Relaxed structures: Si0.59375Ge0.40625/Si0.40625Ge0.59375 on Si0.5Ge0.5(001)

Each layer is strained to the substrate's lattice, and an alloy is one quasirandom cell.

A superlattice of the two layers (Ge47Si49), relaxed in r2SCAN:
96
Lattice="7.8362 0 0 0 7.8362 0 0 0 33.1562" pbc="T T T"
Ge 7.831 0.007 0.729
Ge 0.003 3.912 0.714
Si 3.915 3.943 0.699
Ge 3.923 7.809 0.738
Si 1.955 0.005 2.106
Si 1.988 3.914 2.07
Si 5.849 3.944 2.058
Si 5.881 7.813 2.115
Si 1.968 1.969 3.429
Ge 5.867 1.978 3.449
Si 1.942 5.868 3.405
Si 5.894 5.86 3.435
Si 0.036 1.994 4.787
Si 3.881 1.966 4.813
Si 0.014 5.84 4.763
Ge 3.904 5.871 4.799
Si 3.902 0.027 6.146
Si 0.041 3.924 6.144
Ge 0.016 7.828 6.121
Si 3.879 3.891 6.169
Ge 5.851 0.004 7.516
Si 1.956 3.916 7.541
Ge 5.882 3.912 7.485
Ge 1.986 0 7.572
Si 1.939 1.994 8.92
Ge 5.901 1.969 8.942
Si 1.992 5.84 8.912
Ge 5.843 5.865 8.933
Si 0.033 1.966 10.295
Ge 3.887 1.998 10.323
Si 3.883 5.837 10.315
Ge 0.035 5.871 10.286
Ge 0.021 0.026 11.692
Ge 0.012 3.893 11.708
Si 3.906 3.947 11.724
Ge 3.898 7.805 11.691
Si 5.876 7.816 13.042
Si 1.962 0.001 13.099
Si 1.978 3.918 13.092
Si 5.859 3.939 13.056
Ge 5.865 1.95 14.418
Si 1.971 1.958 14.431
Si 1.938 5.879 14.416
Si 5.9 5.887 14.393
Si 0.024 1.934 15.768
Si 3.894 1.953 15.802
Ge 3.925 5.884 15.777
Si 7.831 5.904 15.754
Si 3.922 3.895 17.132
Ge 7.832 3.922 17.112
Si 0.02 7.833 17.123
Si 3.899 0.023 17.153
Ge 5.882 0.024 18.513
Ge 1.983 3.923 18.516
Ge 5.852 3.892 18.539
Si 1.955 7.833 18.482
Ge 1.953 1.922 19.899
Si 5.882 1.952 19.925
Ge 1.986 5.916 19.914
Ge 5.851 5.882 19.951
Ge 3.941 1.944 21.308
Ge 7.812 1.949 21.326
Ge 0.014 5.886 21.343
Si 3.905 5.891 21.333
Ge 3.89 3.939 22.713
Ge 3.92 7.813 22.746
Ge 7.832 0.003 22.791
Ge 0.028 3.914 22.761
Si 1.976 0.024 24.14
Si 1.973 3.893 24.145
Si 5.858 7.808 24.147
Ge 5.863 3.949 24.153
Ge 5.842 1.924 25.524
Si 1.994 1.954 25.494
Ge 1.989 5.881 25.5
Si 5.845 5.912 25.531
Ge 0.035 1.923 26.887
Si 3.884 1.951 26.904
Si 3.936 5.887 26.909
Ge 7.813 5.915 26.895
Si 3.92 3.915 28.222
Si 0.027 0.001 28.313
Si 3.89 0.004 28.252
Ge 7.83 3.918 28.279
Ge 5.857 0.028 29.647
Ge 2.001 3.928 29.642
Si 1.979 7.829 29.635
Ge 5.83 3.889 29.665
Ge 1.979 1.932 31.034
Si 5.857 1.955 31.06
Ge 2.004 5.907 31.06
Ge 5.835 5.88 31.076
Ge 7.812 1.955 32.425
Ge 3.942 1.971 32.482
Ge 0.006 5.882 32.451
Si 3.914 5.866 32.495
